Relaxed structures from a DFT study of Nb on Zr's site in free-standing monolayer 1T-ZrSe2

They can include metastable forms and reference structures, such as a clean host or a free molecule. Learned potentials proposed many of the starting structures, and made any amorphous part.

A slab (NbSe72Zr35, charge +2, net moment 1 μB), relaxed in r2SCAN+rVV10:
108
Lattice="22.7573 0 0 -11.3786 19.7084 0 0 0 19" pbc="T T F"
Se 5.665 1.096 7.934
Se 9.475 1.102 7.939
Se 13.281 1.101 7.939
Se 17.092 1.094 7.936
Se 0.002 4.354 7.935
Se 3.777 4.359 7.942
Se 18.98 4.36 7.94
Se -1.899 7.652 7.926
Se 1.898 7.652 7.926
Se 5.691 7.657 7.941
Se 17.066 7.658 7.94
Se -3.8 10.944 7.923
Se 0 10.944 7.915
Se 3.8 10.944 7.924
Se 7.595 10.953 7.94
Se 15.162 10.953 7.94
Se -5.702 14.235 7.922
Se -1.9 14.237 7.913
Se 1.9 14.237 7.914
Se 5.701 14.237 7.924
Se 9.495 14.258 7.941
Se 13.261 14.257 7.938
Se -7.609 17.528 7.929
Se -3.8 17.53 7.922
Se 0 17.529 7.922
Se 3.801 17.529 7.923
Se 7.61 17.527 7.932
Se 1.824 1.056 7.955
Se 20.932 1.056 7.959
Se 7.58 4.377 7.951
Se 11.378 4.382 7.954
Se 15.178 4.377 7.95
Se 9.483 7.665 7.955
Se 13.274 7.665 7.954
Se 11.378 10.957 7.953
Se 11.378 17.601 7.95
Zr 3.81 -0.001 9.499
Zr 7.595 0.003 9.5
Zr 11.38 0.002 9.501
Zr 15.167 0.003 9.501
Zr 18.955 0 9.502
Zr -1.893 3.289 9.514
Zr 1.89 3.294 9.519
Zr 5.687 3.289 9.514
Zr 9.481 3.288 9.519
Zr 13.274 3.287 9.518
Zr 17.068 3.288 9.512
Zr -3.795 6.57 9.5
Zr -0.002 6.574 9.486
Zr 3.794 6.571 9.498
Zr 7.587 6.57 9.519
Zr 11.379 6.569 9.524
Zr 15.169 6.57 9.518
Zr -5.688 9.851 9.502
Zr -1.896 9.856 9.483
Zr 1.896 9.855 9.483
Zr 5.687 9.852 9.502
Zr 9.483 9.852 9.52
Zr 13.273 9.854 9.52
Zr -7.58 13.128 9.499
Zr -3.79 13.139 9.48
Zr 0.001 13.138 9.476
Zr 3.791 13.139 9.48
Zr 7.581 13.13 9.498
Zr 11.377 13.138 9.518
Zr -9.465 16.406 9.51
Zr -5.681 16.423 9.476
Zr -1.894 16.422 9.48
Zr 1.894 16.423 9.48
Zr 5.681 16.424 9.48
Zr 9.463 16.412 9.517
Nb 11.39 19.679 9.455
Se 0 2.092 11.034
Se -1.896 12.046 11.046
Se 1.895 12.046 11.046
Se -3.799 15.333 11.046
Se -0.001 15.329 11.045
Se 3.798 15.333 11.048
Se -9.568 18.664 11.034
Se 9.568 18.664 11.034
Se 3.774 2.172 11.07
Se 7.575 2.182 11.074
Se 11.379 2.183 11.076
Se 15.182 2.183 11.074
Se 18.984 2.175 11.071
Se -1.886 5.46 11.068
Se 1.884 5.46 11.069
Se 5.676 5.471 11.076
Se 9.478 5.473 11.086
Se 13.279 5.473 11.086
Se 17.08 5.47 11.075
Se -3.786 8.758 11.061
Se 0 8.754 11.051
Se 3.785 8.757 11.061
Se 7.578 8.764 11.078
Se 11.378 8.764 11.087
Se 15.179 8.763 11.077
Se -5.689 12.056 11.06
Se 5.688 12.055 11.06
Se 9.477 12.058 11.076
Se 13.279 12.057 11.076
Se 7.591 15.35 11.068
Se -7.592 15.352 11.065
Se 11.381 15.354 11.071
Se -5.713 18.61 11.061
Se -1.905 18.608 11.059
Se 1.902 18.609 11.059
Se 5.711 18.612 11.063

A slab (NbSe72Zr35, charge +1), relaxed in r2SCAN+rVV10:
108
Lattice="22.7573 0 0 -11.3786 19.7084 0 0 0 19" pbc="T T F"
Se 5.664 1.1 7.94
Se 9.476 1.107 7.944
Se 17.088 1.102 7.95
Se 0.002 4.353 7.943
Se -1.902 7.647 7.931
Se 1.898 7.648 7.928
Se 5.693 7.653 7.945
Se -3.803 10.939 7.917
Se -0.001 10.94 7.905
Se 3.801 10.943 7.917
Se 15.16 10.949 7.943
Se 7.597 10.951 7.941
Se -5.706 14.234 7.911
Se -1.901 14.236 7.896
Se 1.902 14.238 7.901
Se 5.704 14.24 7.92
Se 9.497 14.258 7.944
Se 13.259 14.255 7.938
Se -7.614 17.535 7.929
Se -3.802 17.534 7.911
Se 0.003 17.534 7.913
Se 3.805 17.535 7.923
Se 7.613 17.529 7.937
Se 1.815 1.053 7.972
Se 13.285 1.107 7.952
Se 20.938 1.054 7.976
Se 3.781 4.357 7.95
Se 7.581 4.376 7.963
Se 11.381 4.382 7.973
Se 15.177 4.377 7.974
Se 18.97 4.361 7.954
Se 9.486 7.661 7.966
Se 13.274 7.661 7.971
Se 17.063 7.651 7.954
Se 11.38 10.956 7.959
Se 11.376 17.611 7.969
Zr 3.811 0.002 9.501
Zr 7.595 0 9.498
Zr 11.381 0.001 9.5
Zr 15.167 0.002 9.511
Zr 18.953 0.005 9.501
Zr 1.897 3.294 9.517
Zr 5.691 3.288 9.528
Zr 9.482 3.288 9.531
Zr 13.272 3.287 9.539
Zr 17.061 3.291 9.538
Zr 20.853 3.29 9.51
Zr -3.795 6.573 9.514
Zr -0.001 6.571 9.49
Zr 3.794 6.574 9.504
Zr 7.587 6.57 9.527
Zr 11.378 6.571 9.542
Zr 15.168 6.572 9.539
Zr -5.689 9.853 9.501
Zr -1.895 9.855 9.476
Zr 1.894 9.855 9.474
Zr 5.688 9.853 9.496
Zr 9.482 9.852 9.524
Zr 13.273 9.854 9.528
Zr -7.579 13.132 9.495
Zr -3.789 13.138 9.462
Zr 0.001 13.139 9.457
Zr 3.79 13.138 9.469
Zr 7.581 13.133 9.497
Zr 11.376 13.134 9.524
Zr -5.683 16.422 9.464
Zr -1.894 16.422 9.461
Zr 1.895 16.423 9.469
Zr 5.683 16.423 9.479
Zr 9.469 16.412 9.517
Zr 13.284 16.404 9.5
Nb -11.365 19.69 9.512
Se 0.001 2.101 11.047
Se 0 8.759 11.045
Se 1.893 12.049 11.032
Se -1.896 12.051 11.03
Se -3.798 15.333 11.027
Se -0.003 15.328 11.027
Se 3.795 15.331 11.038
Se -9.557 18.657 11.045
Se 9.56 18.657 11.044
Se 3.775 2.171 11.076
Se 7.576 2.175 11.08
Se 11.376 2.176 11.086
Se 15.179 2.178 11.091
Se 18.987 2.174 11.081
Se -1.883 5.456 11.072
Se 1.885 5.461 11.072
Se 5.675 5.474 11.082
Se 9.475 5.473 11.098
Se 13.278 5.474 11.104
Se 17.081 5.474 11.093
Se -3.783 8.764 11.062
Se 3.783 8.761 11.056
Se 7.575 8.768 11.079
Se 11.377 8.769 11.095
Se 15.181 8.771 11.086
Se -5.683 12.059 11.051
Se 5.684 12.055 11.052
Se 9.475 12.059 11.077
Se 13.282 12.06 11.076
Se 7.589 15.345 11.066
Se -7.588 15.35 11.055
Se 11.384 15.353 11.073
Se -5.71 18.605 11.055
Se -1.905 18.601 11.05
Se 1.899 18.602 11.057
Se 5.713 18.61 11.064

A slab (NbSe72Zr35, net moment 1 μB), relaxed in r2SCAN+rVV10:
108
Lattice="22.7573 0 0 -11.3786 19.7084 0 0 0 19" pbc="T T F"
Se 1.842 1.054 7.923
Se 5.675 1.094 7.919
Se 9.479 1.096 7.933
Se 13.284 1.097 7.942
Se -0.011 4.356 7.942
Se 3.771 4.363 7.938
Se 7.58 4.375 7.934
Se 11.38 4.379 7.944
Se -1.894 7.65 7.943
Se 1.888 7.653 7.937
Se 5.682 7.661 7.937
Se 9.482 7.664 7.936
Se 13.277 7.664 7.944
Se 17.071 7.657 7.943
Se -3.794 10.943 7.931
Se 0.004 10.943 7.932
Se 3.793 10.949 7.934
Se 7.586 10.956 7.936
Se 11.38 10.956 7.934
Se 15.169 10.951 7.934
Se -5.694 14.232 7.922
Se -1.894 14.233 7.924
Se 1.903 14.234 7.931
Se 5.695 14.247 7.935
Se 13.269 14.247 7.919
Se 9.487 14.26 7.935
Se -7.591 17.522 7.906
Se -3.793 17.523 7.922
Se 0.004 17.522 7.93
Se 3.806 17.524 7.94
Se 7.602 17.54 7.938
Se 11.389 17.586 7.923
Se 17.093 1.092 7.954
Se 20.924 1.061 7.98
Se 15.18 4.375 7.951
Se 18.98 4.36 7.956
Zr 3.783 0.005 9.468
Zr 7.583 0.003 9.492
Zr 11.38 0.001 9.498
Zr 15.177 0 9.508
Zr 1.858 3.226 9.505
Zr -1.886 3.274 9.535
Zr 5.669 3.286 9.488
Zr 9.474 3.287 9.503
Zr 13.274 3.286 9.51
Zr 17.074 3.283 9.52
Zr 3.78 6.546 9.499
Zr -3.789 6.564 9.508
Zr 0.009 6.554 9.512
Zr 7.576 6.571 9.494
Zr 11.374 6.572 9.505
Zr 15.171 6.57 9.511
Zr -1.893 9.849 9.495
Zr 1.902 9.847 9.502
Zr -5.689 9.853 9.499
Zr 5.69 9.855 9.499
Zr 9.476 9.861 9.494
Zr 13.27 9.861 9.504
Zr -7.588 13.141 9.492
Zr -3.792 13.14 9.486
Zr 0.005 13.136 9.491
Zr 3.802 13.136 9.501
Zr 7.601 13.163 9.496
Zr 11.368 13.155 9.488
Zr -5.696 16.43 9.475
Zr -1.897 16.422 9.487
Zr 1.902 16.423 9.493
Zr 5.704 16.423 9.507
Zr 13.267 16.427 9.47
Zr 9.512 16.485 9.502
Nb -11.374 19.7 9.496
Zr 7.597 19.705 9.53
Se -3.801 15.334 11.046
Se -7.6 15.351 11.045
Se -5.715 18.616 11.044
Se -9.548 18.651 11.023
Se -0.009 2.122 11.077
Se 3.78 2.166 11.06
Se 7.574 2.186 11.056
Se 11.374 2.187 11.066
Se 15.172 2.187 11.076
Se 18.969 2.186 11.094
Se 1.893 5.449 11.064
Se -1.892 5.464 11.082
Se 5.683 5.463 11.061
Se 9.474 5.475 11.065
Se 13.272 5.476 11.073
Se 17.071 5.476 11.076
Se -3.791 8.76 11.065
Se 0 8.753 11.064
Se 3.793 8.752 11.06
Se 7.586 8.759 11.062
Se 11.374 8.766 11.065
Se 15.173 8.765 11.067
Se -1.898 12.045 11.053
Se 1.897 12.045 11.06
Se 5.696 12.049 11.059
Se -5.693 12.054 11.056
Se 9.488 12.055 11.06
Se 13.273 12.057 11.056
Se -0.001 15.33 11.053
Se 3.799 15.333 11.062
Se 7.606 15.346 11.061
Se 11.391 15.351 11.059
Se -1.906 18.612 11.055
Se 1.898 18.612 11.063
Se 5.702 18.615 11.079
Se 9.536 18.654 11.076

A slab (NbSe72Zr35, net moment 3 μB), relaxed in r2SCAN+rVV10:
108
Lattice="22.7573 0 0 -11.3786 19.7084 0 0 0 19" pbc="T T F"
Se 1.862 1.073 7.87
Se 5.672 1.082 7.914
Se 9.479 1.087 7.934
Se 13.285 1.088 7.945
Se 20.914 1.083 7.934
Se -0.017 4.372 7.914
Se 3.775 4.371 7.912
Se 7.578 4.375 7.92
Se 11.379 4.377 7.933
Se 15.178 4.377 7.939
Se 18.973 4.373 7.936
Se -1.896 7.662 7.94
Se 1.888 7.664 7.931
Se 5.682 7.667 7.932
Se 9.481 7.666 7.932
Se 13.277 7.665 7.941
Se 17.07 7.664 7.941
Se -3.792 10.95 7.942
Se 0.005 10.952 7.944
Se 3.793 10.958 7.944
Se 7.585 10.963 7.944
Se 11.381 10.957 7.94
Se 15.171 10.954 7.942
Se -5.691 14.237 7.943
Se -1.892 14.238 7.945
Se 13.272 14.247 7.938
Se -7.599 17.507 7.918
Se -3.798 17.512 7.935
Se 0.006 17.514 7.946
Se 11.396 17.569 7.933
Se 17.097 1.085 7.955
Se 1.906 14.24 7.953
Se 5.699 14.255 7.955
Se 9.491 14.263 7.956
Se 3.815 17.517 7.956
Se 7.62 17.538 7.958
Zr 7.542 0.003 9.492
Zr 11.378 0 9.505
Zr 15.213 -0.001 9.515
Zr 19.062 0.005 9.538
Zr 1.843 3.2 9.461
Zr 5.651 3.264 9.463
Zr 9.465 3.273 9.485
Zr 13.276 3.271 9.496
Zr 17.08 3.267 9.498
Zr 20.872 3.261 9.501
Zr 0.01 6.545 9.505
Zr 3.773 6.532 9.488
Zr -3.786 6.559 9.503
Zr 7.567 6.562 9.485
Zr 11.37 6.564 9.498
Zr 15.171 6.563 9.506
Zr -1.889 9.85 9.503
Zr 1.907 9.846 9.512
Zr -5.688 9.852 9.506
Zr 5.689 9.855 9.503
Zr 9.472 9.862 9.494
Zr 13.266 9.86 9.507
Zr -7.589 13.145 9.505
Zr -3.792 13.147 9.504
Zr 0.009 13.144 9.51
Zr 3.811 13.146 9.521
Zr 7.607 13.178 9.513
Zr 11.367 13.164 9.503
Zr -9.489 16.438 9.503
Zr -5.702 16.445 9.51
Zr -1.897 16.436 9.515
Zr 1.913 16.436 9.522
Zr 5.726 16.444 9.541
Zr 9.534 16.512 9.539
Nb -11.375 19.7 9.498
Zr -7.687 19.704 9.465
Se 3.758 2.171 11.044
Se 1.889 5.443 11.047
Se 5.678 5.454 11.049
Se -0.014 2.137 11.064
Se 7.562 2.192 11.05
Se 11.371 2.194 11.063
Se 15.178 2.196 11.073
Se 18.981 2.2 11.086
Se -1.893 5.462 11.068
Se 9.471 5.468 11.054
Se 13.271 5.471 11.064
Se 17.071 5.471 11.067
Se 0 8.75 11.067
Se 3.793 8.745 11.061
Se -3.792 8.756 11.068
Se 7.585 8.751 11.062
Se 11.372 8.758 11.064
Se 15.171 8.758 11.068
Se -5.692 12.048 11.069
Se -1.897 12.043 11.068
Se 1.899 12.042 11.074
Se 5.697 12.043 11.073
Se 9.489 12.046 11.074
Se 13.274 12.047 11.069
Se -7.596 15.339 11.071
Se -3.801 15.332 11.071
Se 0 15.331 11.076
Se 3.802 15.334 11.086
Se 7.605 15.339 11.09
Se 11.395 15.337 11.088
Se -9.536 18.627 11.071
Se -5.72 18.624 11.051
Se -1.908 18.621 11.064
Se 1.899 18.621 11.074
Se 5.708 18.627 11.091
Se 9.519 18.634 11.13

A slab (NbSe72Zr35, charge +1), relaxed in HSE06:
108
Lattice="22.7534 0 0 -11.3767 19.705 0 0 0 19" pbc="T T F"
Se 5.668 1.109 7.922
Se 9.47 1.106 7.947
Se 17.077 1.097 7.944
Se -1.897 7.645 7.936
Se 1.887 7.65 7.932
Se 5.691 7.663 7.942
Se 17.059 7.661 7.95
Se -3.802 10.938 7.926
Se -0.004 10.945 7.915
Se 3.797 10.946 7.926
Se 7.597 10.958 7.946
Se 15.151 10.956 7.946
Se -5.705 14.228 7.923
Se -1.901 14.238 7.911
Se 1.899 14.241 7.917
Se 5.698 14.242 7.936
Se 13.243 14.254 7.941
Se -7.611 17.512 7.925
Se -3.796 17.536 7.92
Se 0.004 17.532 7.929
Se 3.803 17.535 7.937
Se 11.37 17.605 7.948
Se 1.8 1.056 7.975
Se 13.278 1.103 7.955
Se 20.931 1.053 7.98
Se 0.01 4.35 7.954
Se 3.768 4.36 7.956
Se 7.578 4.379 7.957
Se 11.377 4.383 7.964
Se 15.175 4.377 7.962
Se 18.976 4.365 7.954
Se 9.481 7.668 7.962
Se 13.271 7.667 7.965
Se 11.375 10.958 7.968
Se 9.498 14.269 7.965
Se 7.618 17.505 7.951
Zr 3.838 0.021 9.45
Zr 7.61 0.007 9.507
Zr 11.39 0.009 9.508
Zr 15.178 0.007 9.524
Zr 18.977 0.019 9.474
Zr -1.87 3.249 9.522
Zr 5.678 3.307 9.517
Zr 9.475 3.291 9.524
Zr 13.275 3.287 9.525
Zr 17.073 3.291 9.518
Zr -3.781 6.544 9.507
Zr -0.01 6.572 9.504
Zr 3.784 6.562 9.487
Zr 7.587 6.574 9.517
Zr 11.38 6.563 9.526
Zr 15.169 6.57 9.522
Zr -5.676 9.83 9.504
Zr 5.674 9.844 9.5
Zr 9.482 9.847 9.527
Zr 13.266 9.85 9.53
Zr -1.9 9.854 9.482
Zr 1.893 9.853 9.479
Zr -7.565 13.1 9.499
Zr -3.786 13.14 9.47
Zr 0.002 13.131 9.471
Zr 3.788 13.143 9.478
Zr 7.567 13.114 9.494
Zr 11.364 13.131 9.541
Zr -9.438 16.357 9.505
Zr -5.673 16.427 9.461
Zr -1.891 16.419 9.474
Zr 1.888 16.423 9.485
Zr 5.668 16.439 9.494
Nb -11.295 19.56 9.483
Zr 1.865 3.287 9.56
Zr 9.429 16.391 9.567
Se 0.002 2.099 11.043
Se -0.001 8.76 11.049
Se -1.898 12.047 11.036
Se 1.891 12.046 11.038
Se -3.8 15.332 11.033
Se -0.005 15.327 11.039
Se 3.792 15.329 11.049
Se -5.729 18.609 11.04
Se 9.573 18.668 11.037
Se 3.786 2.15 11.062
Se 7.572 2.185 11.07
Se 11.375 2.186 11.078
Se 15.18 2.19 11.08
Se 18.978 2.164 11.072
Se -1.894 5.463 11.07
Se 1.891 5.473 11.077
Se 5.67 5.476 11.071
Se 9.473 5.478 11.084
Se 13.274 5.477 11.087
Se 17.076 5.469 11.078
Se -3.789 8.766 11.058
Se 3.784 8.762 11.052
Se 7.571 8.764 11.074
Se 11.373 8.765 11.089
Se 15.178 8.762 11.078
Se -5.688 12.063 11.056
Se 5.685 12.058 11.057
Se 9.465 12.055 11.082
Se 13.283 12.055 11.078
Se 7.579 15.347 11.089
Se 11.393 15.348 11.076
Se -7.588 15.36 11.062
Se -1.912 18.604 11.057
Se 1.894 18.605 11.064
Se 5.713 18.615 11.061
Se -9.565 18.659 11.051

A slab (NbSe72Zr35, net moment 1 μB), relaxed in HSE06:
108
Lattice="22.7534 0 0 -11.3767 19.705 0 0 0 19" pbc="T T F"
Se 1.845 1.057 7.914
Se 5.681 1.096 7.908
Se 9.482 1.095 7.935
Se 3.768 4.366 7.937
Se 7.581 4.376 7.931
Se 11.381 4.377 7.946
Se 1.885 7.654 7.946
Se 5.679 7.662 7.94
Se 9.481 7.664 7.936
Se 13.276 7.661 7.946
Se -3.79 10.94 7.939
Se 0.004 10.942 7.946
Se 15.168 10.946 7.935
Se 3.789 10.95 7.947
Se 7.581 10.957 7.943
Se 11.377 10.952 7.934
Se -5.688 14.226 7.923
Se -1.891 14.229 7.935
Se 1.904 14.232 7.949
Se 13.267 14.237 7.911
Se 9.48 14.258 7.942
Se -7.583 17.514 7.897
Se -3.787 17.517 7.923
Se 0.009 17.517 7.942
Se 11.383 17.575 7.916
Se 13.284 1.094 7.953
Se 17.091 1.091 7.972
Se 20.92 1.058 7.998
Se -0.021 4.355 7.953
Se 15.178 4.373 7.959
Se 18.976 4.357 7.969
Se -1.894 7.649 7.954
Se 17.07 7.654 7.95
Se 5.691 14.247 7.951
Se 3.806 17.52 7.959
Se 7.594 17.545 7.958
Zr 3.787 0.007 9.444
Zr 13.265 16.42 9.448
Zr 7.584 0.002 9.486
Zr 11.378 0 9.505
Zr 15.173 -0.001 9.519
Zr 1.852 3.21 9.497
Zr 5.669 3.287 9.479
Zr 9.472 3.287 9.5
Zr 13.272 3.286 9.515
Zr 17.069 3.283 9.53
Zr 3.776 6.541 9.498
Zr -3.789 6.564 9.515
Zr 0.011 6.553 9.521
Zr 7.574 6.571 9.489
Zr 11.372 6.571 9.503
Zr 15.167 6.569 9.513
Zr -1.891 9.847 9.503
Zr 1.903 9.844 9.514
Zr -5.687 9.851 9.502
Zr 5.688 9.853 9.503
Zr 9.473 9.86 9.491
Zr 13.267 9.859 9.502
Zr -7.585 13.136 9.487
Zr -3.79 13.137 9.491
Zr 0.006 13.133 9.504
Zr 3.803 13.134 9.516
Zr 7.601 13.165 9.503
Zr 11.364 13.151 9.483
Zr -5.694 16.425 9.471
Zr -1.896 16.419 9.492
Zr 1.903 16.419 9.507
Zr 5.705 16.419 9.527
Zr 9.522 16.496 9.501
Nb -11.372 19.701 9.503
Zr -1.887 3.277 9.55
Zr 7.593 19.7 9.554
Se 3.781 2.159 11.042
Se 7.57 2.185 11.047
Se 13.271 12.056 11.049
Se -7.601 15.35 11.032
Se -3.803 15.332 11.045
Se 11.399 15.351 11.046
Se -9.544 18.648 11.005
Se -5.718 18.614 11.03
Se -0.005 2.131 11.083
Se 11.369 2.188 11.066
Se 15.166 2.188 11.082
Se 18.962 2.19 11.103
Se 1.897 5.444 11.059
Se -1.891 5.467 11.089
Se 5.684 5.459 11.054
Se 9.472 5.474 11.058
Se 13.268 5.477 11.071
Se 17.065 5.478 11.08
Se 3.795 8.747 11.061
Se -3.793 8.759 11.068
Se -0.001 8.751 11.07
Se 7.587 8.755 11.058
Se 11.372 8.764 11.059
Se 15.167 8.765 11.065
Se -1.9 12.043 11.059
Se 1.896 12.041 11.07
Se 5.698 12.043 11.064
Se -5.695 12.053 11.054
Se 9.491 12.052 11.058
Se -0.004 15.328 11.061
Se 3.797 15.329 11.075
Se 7.611 15.34 11.064
Se -1.91 18.611 11.055
Se 1.894 18.611 11.072
Se 5.697 18.611 11.094
Se 9.531 18.645 11.086

A slab (NbSe72Zr35, charge -1, net moment 2 μB), relaxed in r2SCAN+rVV10:
108
Lattice="22.7573 0 0 -11.3786 19.7084 0 0 0 19" pbc="T T F"
Se 1.86 1.056 7.937
Se 5.678 1.091 7.936
Se 9.479 1.094 7.938
Se 13.278 1.094 7.937
Se 17.079 1.091 7.933
Se 20.899 1.056 7.935
Se 7.58 4.375 7.937
Se 11.379 4.378 7.937
Se 15.178 4.375 7.934
Se 5.677 7.659 7.944
Se 9.479 7.666 7.929
Se 13.278 7.666 7.927
Se 17.081 7.659 7.941
Se -3.783 10.946 7.944
Se 3.785 10.945 7.946
Se 7.58 10.954 7.931
Se 11.379 10.957 7.915
Se 15.178 10.955 7.929
Se -5.684 14.241 7.932
Se -1.895 14.227 7.945
Se 1.897 14.227 7.946
Se 5.685 14.241 7.932
Se 9.479 14.254 7.911
Se 13.279 14.256 7.911
Se -7.581 17.537 7.916
Se -3.794 17.519 7.939
Se 0.001 17.517 7.94
Se 3.795 17.519 7.939
Se 7.584 17.537 7.914
Se 11.379 17.56 7.868
Se 0.002 4.342 7.964
Se 3.771 4.359 7.957
Se 18.989 4.359 7.956
Se -1.881 7.646 7.958
Se 1.883 7.646 7.96
Se 0.001 10.937 7.956
Nb 0.004 -0.002 9.502
Zr 7.579 -0.001 9.502
Zr 11.38 0 9.501
Zr 15.183 0.001 9.5
Zr 18.985 0.004 9.499
Zr 1.847 3.194 9.541
Zr 20.909 3.194 9.539
Zr 5.661 3.281 9.498
Zr 9.472 3.289 9.502
Zr 13.281 3.288 9.501
Zr 17.09 3.286 9.493
Zr -3.769 6.535 9.512
Zr 0 6.528 9.549
Zr 3.771 6.533 9.516
Zr 7.574 6.573 9.491
Zr 11.379 6.579 9.49
Zr 15.182 6.576 9.489
Zr -1.898 9.835 9.521
Zr 1.9 9.834 9.522
Zr -5.689 9.855 9.499
Zr 5.69 9.854 9.503
Zr 9.48 9.873 9.482
Zr 13.278 9.875 9.48
Zr -3.804 13.134 9.511
Zr 0.001 13.129 9.513
Zr 3.805 13.134 9.513
Zr 7.609 13.173 9.488
Zr 11.377 13.18 9.454
Zr 15.148 13.175 9.488
Zr -5.713 16.423 9.504
Zr -1.903 16.419 9.5
Zr 1.904 16.42 9.502
Zr 5.714 16.426 9.502
Zr -9.533 16.512 9.462
Zr 9.528 16.514 9.46
Zr -7.603 19.705 9.501
Se 11.38 8.771 11.048
Se 9.497 12.063 11.045
Se 13.261 12.062 11.044
Se -7.608 15.349 11.045
Se 7.61 15.35 11.044
Se 11.38 15.366 11.037
Se 0.001 2.147 11.132
Se 3.797 2.17 11.086
Se 7.584 2.189 11.064
Se 11.38 2.191 11.062
Se 15.175 2.19 11.061
Se 18.962 2.171 11.083
Se -1.9 5.452 11.09
Se 1.9 5.452 11.091
Se 5.694 5.466 11.071
Se 9.482 5.48 11.058
Se 13.276 5.481 11.056
Se 17.064 5.466 11.067
Se -3.8 8.753 11.071
Se 0 8.75 11.088
Se 3.8 8.754 11.073
Se 7.595 8.763 11.059
Se 15.164 8.762 11.056
Se -5.701 12.049 11.058
Se -1.899 12.042 11.075
Se 1.9 12.042 11.076
Se 5.703 12.05 11.06
Se -3.799 15.333 11.066
Se 0 15.33 11.066
Se 3.801 15.334 11.066
Se -5.701 18.616 11.067
Se -1.899 18.614 11.065
Se 1.9 18.615 11.064
Se 5.701 18.617 11.064
Se -9.519 18.653 11.067
Se 9.518 18.651 11.063

A slab (NbSe72Zr35, charge -1), relaxed in r2SCAN+rVV10:
108
Lattice="22.7573 0 0 -11.3786 19.7084 0 0 0 19" pbc="T T F"
Se 1.818 1.069 7.93
Se 5.66 1.086 7.932
Se 9.47 1.091 7.931
Se 13.283 1.09 7.926
Se 17.096 1.083 7.921
Se 20.944 1.066 7.923
Se 0.004 4.372 7.906
Se 3.775 4.371 7.932
Se 7.571 4.375 7.93
Se 11.376 4.379 7.928
Se 15.184 4.375 7.919
Se 18.983 4.372 7.92
Se -1.891 7.661 7.939
Se 1.895 7.66 7.945
Se 5.683 7.662 7.942
Se 9.478 7.666 7.938
Se 13.276 7.667 7.932
Se 17.075 7.663 7.93
Se 0.002 10.95 7.947
Se -3.791 10.953 7.939
Se 3.793 10.951 7.947
Se 7.586 10.957 7.945
Se 11.376 10.961 7.938
Se 15.17 10.958 7.937
Se -5.696 14.246 7.945
Se -1.897 14.237 7.945
Se 1.899 14.235 7.947
Se 5.696 14.243 7.949
Se 9.485 14.255 7.939
Se 13.27 14.257 7.937
Se -7.607 17.53 7.918
Se -3.808 17.519 7.942
Se -0.001 17.515 7.934
Se 3.806 17.515 7.937
Se 7.607 17.524 7.915
Se 11.379 17.604 7.956
Nb 0.004 0.002 9.498
Zr 3.732 0.002 9.503
Zr 7.553 0 9.5
Zr 11.378 0 9.494
Zr 15.203 -0.001 9.492
Zr 19.027 0.001 9.49
Zr 1.887 3.26 9.495
Zr 5.664 3.266 9.49
Zr 9.474 3.272 9.488
Zr 13.284 3.272 9.481
Zr 17.095 3.265 9.477
Zr 20.872 3.259 9.482
Zr -0.001 6.539 9.501
Zr -3.787 6.56 9.494
Zr 3.787 6.56 9.504
Zr 7.581 6.56 9.502
Zr 11.379 6.561 9.49
Zr 15.177 6.561 9.49
Zr -5.69 9.855 9.498
Zr -1.894 9.85 9.507
Zr 1.893 9.85 9.513
Zr 5.689 9.855 9.51
Zr 9.485 9.858 9.503
Zr 13.273 9.858 9.497
Zr -3.798 13.148 9.506
Zr 0 13.148 9.515
Zr 3.798 13.148 9.511
Zr -7.592 13.15 9.505
Zr 7.593 13.15 9.51
Zr 11.378 13.168 9.503
Zr -9.494 16.449 9.507
Zr -5.719 16.443 9.513
Zr -1.907 16.437 9.51
Zr 1.904 16.436 9.509
Zr 5.715 16.444 9.512
Zr 9.494 16.45 9.509
Se -0.003 2.102 11.04
Se 15.186 2.189 11.049
Se 17.074 5.46 11.049
Se 3.772 2.18 11.086
Se 7.574 2.189 11.059
Se 11.381 2.19 11.058
Se 18.984 2.18 11.073
Se -1.894 5.446 11.061
Se 1.89 5.448 11.068
Se 5.683 5.461 11.062
Se 9.483 5.468 11.059
Se 13.279 5.467 11.052
Se -3.793 8.749 11.063
Se -0.002 8.745 11.071
Se 3.791 8.75 11.073
Se 7.587 8.756 11.07
Se 11.381 8.756 11.061
Se 15.172 8.754 11.06
Se -5.695 12.047 11.067
Se -1.9 12.044 11.07
Se 1.898 12.045 11.073
Se 5.695 12.049 11.075
Se 13.272 12.05 11.064
Se 9.486 12.051 11.068
Se -7.603 15.34 11.074
Se -3.807 15.337 11.073
Se 0 15.335 11.07
Se 3.806 15.34 11.074
Se 7.603 15.343 11.075
Se 11.379 15.34 11.094
Se -9.564 18.641 11.07
Se -5.718 18.625 11.07
Se -1.904 18.619 11.064
Se 1.907 18.621 11.061
Se 5.719 18.629 11.063
Se 9.559 18.643 11.065
